Relaxed structures from a DFT study of a single Rh adatom at a B step (with a triangular microfacet), with Si in every second site of its edge, of Rh(111)

They can include metastable forms and reference structures, such as a clean host or a free molecule. Learned potentials proposed many of the starting structures, and made any amorphous part.

A clean slab (Rh94Si2, net moment 3.4 μB), relaxed in r2SCAN+rVV10 with the first 48 atoms held:
96
Lattice="10.7147 0 0 0 12.564 0 0 0 24.8" pbc="T T F"
Rh 0.001 4.569 2
Rh 2.679 4.569 2
Rh 5.358 4.569 2
Rh 8.037 4.569 2
Rh 1.34 6.853 2.404
Rh 4.019 6.853 2.404
Rh 6.697 6.853 2.404
Rh 9.376 6.853 2.404
Rh 0.001 9.137 2.808
Rh 2.679 9.137 2.808
Rh 5.358 9.137 2.808
Rh 8.037 9.137 2.808
Rh 1.34 11.422 3.212
Rh 4.019 11.422 3.212
Rh 6.697 11.422 3.212
Rh 9.376 11.422 3.212
Rh 0.001 1.142 3.615
Rh 2.679 1.142 3.615
Rh 5.358 1.142 3.615
Rh 8.037 1.142 3.615
Rh 1.34 3.427 4.019
Rh 4.019 3.427 4.019
Rh 6.697 3.427 4.019
Rh 9.376 3.427 4.019
Rh 0.001 5.711 4.423
Rh 2.679 5.711 4.423
Rh 5.358 5.711 4.423
Rh 8.037 5.711 4.423
Rh 1.34 7.995 4.827
Rh 4.019 7.995 4.827
Rh 6.697 7.995 4.827
Rh 9.376 7.995 4.827
Rh 0.001 10.28 5.231
Rh 2.679 10.28 5.231
Rh 5.358 10.28 5.231
Rh 8.037 10.28 5.231
Rh 1.34 0 5.634
Rh 4.019 0 5.634
Rh 6.697 0 5.634
Rh 9.376 0 5.634
Rh 0.001 2.284 6.038
Rh 2.679 2.284 6.038
Rh 5.358 2.284 6.038
Rh 8.037 2.284 6.038
Rh 1.34 4.569 6.442
Rh 4.019 4.569 6.442
Rh 6.697 4.569 6.442
Rh 9.376 4.569 6.442
Rh 0.001 6.85 6.82
Rh 2.679 6.85 6.82
Rh 5.359 6.85 6.82
Rh 8.036 6.85 6.82
Rh 1.34 9.135 7.234
Rh 6.697 9.135 7.234
Rh 4.019 9.122 7.255
Rh 9.376 9.123 7.255
Rh 0 11.415 7.627
Rh 2.68 11.415 7.627
Rh 5.357 11.415 7.627
Rh 8.038 11.415 7.627
Rh 1.34 1.133 8.038
Rh 4.019 1.138 8.045
Rh 6.697 1.133 8.038
Rh 9.376 1.137 8.045
Rh 0.002 3.417 8.432
Rh 2.678 3.417 8.432
Rh 5.36 3.417 8.432
Rh 8.035 3.417 8.432
Rh 1.34 5.732 8.841
Rh 4.019 5.713 8.815
Rh 6.698 5.732 8.841
Rh 9.376 5.713 8.815
Rh 2.684 8.029 9.328
Rh 5.353 8.029 9.328
Rh 8.042 8.029 9.326
Rh 10.709 8.029 9.326
Rh 1.34 10.313 9.64
Rh 4.019 10.306 9.627
Rh 6.697 10.313 9.64
Rh 9.376 10.306 9.627
Rh 0.003 0.013 10.03
Rh 2.677 0.014 10.03
Rh 5.36 0.014 10.03
Rh 8.034 0.013 10.03
Rh 1.34 2.276 10.429
Rh 4.019 2.31 10.422
Rh 6.697 2.276 10.429
Rh 9.376 2.309 10.422
Rh 0.008 4.554 10.825
Rh 2.671 4.556 10.825
Rh 5.366 4.556 10.825
Rh 8.03 4.554 10.825
Si 4.019 6.683 10.991
Si 9.376 6.683 10.992
Rh 1.334 6.802 11.213
Rh 6.703 6.802 11.213

A clean slab (Rh94Si2), relaxed in PBEsol with the first 48 atoms held:
96
Lattice="10.692 0 0 0 12.5375 0 0 0 24.7477" pbc="T T F"
Rh 0.001 4.559 1.996
Rh 2.674 4.559 1.996
Rh 5.347 4.559 1.996
Rh 8.02 4.559 1.996
Rh 1.337 6.839 2.399
Rh 4.01 6.839 2.399
Rh 6.683 6.839 2.399
Rh 9.356 6.839 2.399
Rh 0.001 9.118 2.802
Rh 2.674 9.118 2.802
Rh 5.347 9.118 2.802
Rh 8.02 9.118 2.802
Rh 1.337 11.398 3.205
Rh 4.01 11.398 3.205
Rh 6.683 11.398 3.205
Rh 9.356 11.398 3.205
Rh 0.001 1.14 3.608
Rh 2.674 1.14 3.608
Rh 5.347 1.14 3.608
Rh 8.02 1.14 3.608
Rh 1.337 3.419 4.011
Rh 4.01 3.419 4.011
Rh 6.683 3.419 4.011
Rh 9.356 3.419 4.011
Rh 0.001 5.699 4.414
Rh 2.674 5.699 4.414
Rh 5.347 5.699 4.414
Rh 8.02 5.699 4.414
Rh 1.337 7.978 4.817
Rh 4.01 7.978 4.817
Rh 6.683 7.978 4.817
Rh 9.356 7.978 4.817
Rh 0.001 10.258 5.22
Rh 2.674 10.258 5.22
Rh 5.347 10.258 5.22
Rh 8.02 10.258 5.22
Rh 1.337 0 5.622
Rh 4.01 0 5.622
Rh 6.683 0 5.622
Rh 9.356 0 5.622
Rh 0.001 2.28 6.026
Rh 2.674 2.28 6.026
Rh 5.347 2.28 6.026
Rh 8.02 2.28 6.026
Rh 1.337 4.559 6.429
Rh 4.01 4.559 6.429
Rh 6.683 4.559 6.429
Rh 9.356 4.559 6.429
Rh 0.001 6.836 6.802
Rh 2.673 6.836 6.802
Rh 5.347 6.836 6.802
Rh 8.019 6.836 6.802
Rh 1.337 9.115 7.214
Rh 4.01 9.104 7.232
Rh 6.683 9.115 7.214
Rh 9.356 9.104 7.232
Rh -0.001 11.395 7.606
Rh 2.675 11.395 7.606
Rh 5.346 11.395 7.606
Rh 8.021 11.395 7.606
Rh 1.337 1.132 8.017
Rh 4.01 1.136 8.024
Rh 6.683 1.132 8.017
Rh 9.356 1.136 8.024
Rh 0.002 3.406 8.412
Rh 2.672 3.406 8.412
Rh 5.348 3.406 8.412
Rh 8.018 3.406 8.412
Rh 1.337 5.717 8.819
Rh 4.01 5.699 8.793
Rh 6.683 5.717 8.819
Rh 9.356 5.699 8.793
Rh 2.678 8.012 9.296
Rh 5.342 8.012 9.296
Rh 8.024 8.012 9.296
Rh 10.688 8.012 9.296
Rh 1.337 10.292 9.608
Rh 4.01 10.287 9.596
Rh 6.683 10.292 9.608
Rh 9.356 10.287 9.596
Rh 0.003 0.013 9.999
Rh 2.671 0.013 9.999
Rh 5.349 0.013 9.999
Rh 8.017 0.013 9.999
Rh 1.337 2.265 10.397
Rh 4.01 2.305 10.394
Rh 6.683 2.265 10.397
Rh 9.356 2.305 10.394
Rh 0.01 4.54 10.792
Rh 2.664 4.54 10.792
Rh 5.356 4.54 10.792
Rh 8.01 4.54 10.792
Si 4.01 6.665 10.974
Si 9.356 6.665 10.974
Rh 1.337 6.779 11.171
Rh 6.683 6.779 11.171

A clean slab (Rh94Si2), relaxed in RPBE with the first 48 atoms held:
96
Lattice="10.9002 0 0 0 12.7817 0 0 0 25.2295" pbc="T T F"
Rh 0.001 4.648 2.035
Rh 2.726 4.648 2.035
Rh 5.451 4.648 2.035
Rh 8.176 4.648 2.035
Rh 1.363 6.972 2.445
Rh 4.088 6.972 2.445
Rh 6.813 6.972 2.445
Rh 9.538 6.972 2.445
Rh 0.001 9.296 2.856
Rh 2.726 9.296 2.856
Rh 5.451 9.296 2.856
Rh 8.176 9.296 2.856
Rh 1.363 11.62 3.267
Rh 4.088 11.62 3.267
Rh 6.813 11.62 3.267
Rh 9.538 11.62 3.267
Rh 0.001 1.162 3.678
Rh 2.726 1.162 3.678
Rh 5.451 1.162 3.678
Rh 8.176 1.162 3.678
Rh 1.363 3.486 4.089
Rh 4.088 3.486 4.089
Rh 6.813 3.486 4.089
Rh 9.538 3.486 4.089
Rh 0.001 5.81 4.5
Rh 2.726 5.81 4.5
Rh 5.451 5.81 4.5
Rh 8.176 5.81 4.5
Rh 1.363 8.134 4.91
Rh 4.088 8.134 4.91
Rh 6.813 8.134 4.91
Rh 9.538 8.134 4.91
Rh 0.001 10.458 5.321
Rh 2.726 10.458 5.321
Rh 5.451 10.458 5.321
Rh 8.176 10.458 5.321
Rh 1.363 0 5.732
Rh 4.088 0 5.732
Rh 6.813 0 5.732
Rh 9.538 0 5.732
Rh 0.001 2.324 6.143
Rh 2.726 2.324 6.143
Rh 5.451 2.324 6.143
Rh 8.176 2.324 6.143
Rh 1.363 4.648 6.554
Rh 4.088 4.648 6.554
Rh 6.813 4.648 6.554
Rh 9.538 4.648 6.554
Rh 0.001 6.967 6.931
Rh 2.725 6.967 6.931
Rh 5.451 6.967 6.931
Rh 8.175 6.967 6.931
Rh 1.363 9.291 7.349
Rh 6.813 9.291 7.349
Rh 4.088 9.279 7.373
Rh 9.538 9.279 7.373
Rh -0.001 11.616 7.748
Rh 2.727 11.616 7.748
Rh 5.449 11.616 7.748
Rh 8.177 11.616 7.748
Rh 1.363 1.154 8.171
Rh 4.088 1.158 8.179
Rh 6.813 1.154 8.171
Rh 9.538 1.158 8.179
Rh 0.003 3.474 8.574
Rh 2.724 3.474 8.574
Rh 5.453 3.474 8.574
Rh 8.174 3.474 8.574
Rh 1.363 5.833 8.989
Rh 4.088 5.813 8.961
Rh 6.813 5.833 8.989
Rh 9.538 5.813 8.961
Rh 2.733 8.169 9.484
Rh 5.443 8.169 9.484
Rh 8.183 8.169 9.484
Rh 10.893 8.169 9.484
Rh 1.363 10.493 9.79
Rh 4.088 10.489 9.779
Rh 6.813 10.493 9.79
Rh 9.538 10.489 9.779
Rh 0.004 0.015 10.192
Rh 2.723 0.015 10.192
Rh 5.454 0.015 10.192
Rh 8.173 0.015 10.192
Rh 1.363 2.309 10.598
Rh 6.813 2.309 10.598
Rh 4.088 2.356 10.596
Rh 9.538 2.356 10.596
Rh 0.006 4.636 11.003
Rh 2.72 4.636 11.003
Rh 5.457 4.636 11.003
Rh 8.17 4.636 11.003
Si 4.088 6.787 11.158
Si 9.538 6.787 11.158
Rh 1.363 6.914 11.396
Rh 6.813 6.914 11.396
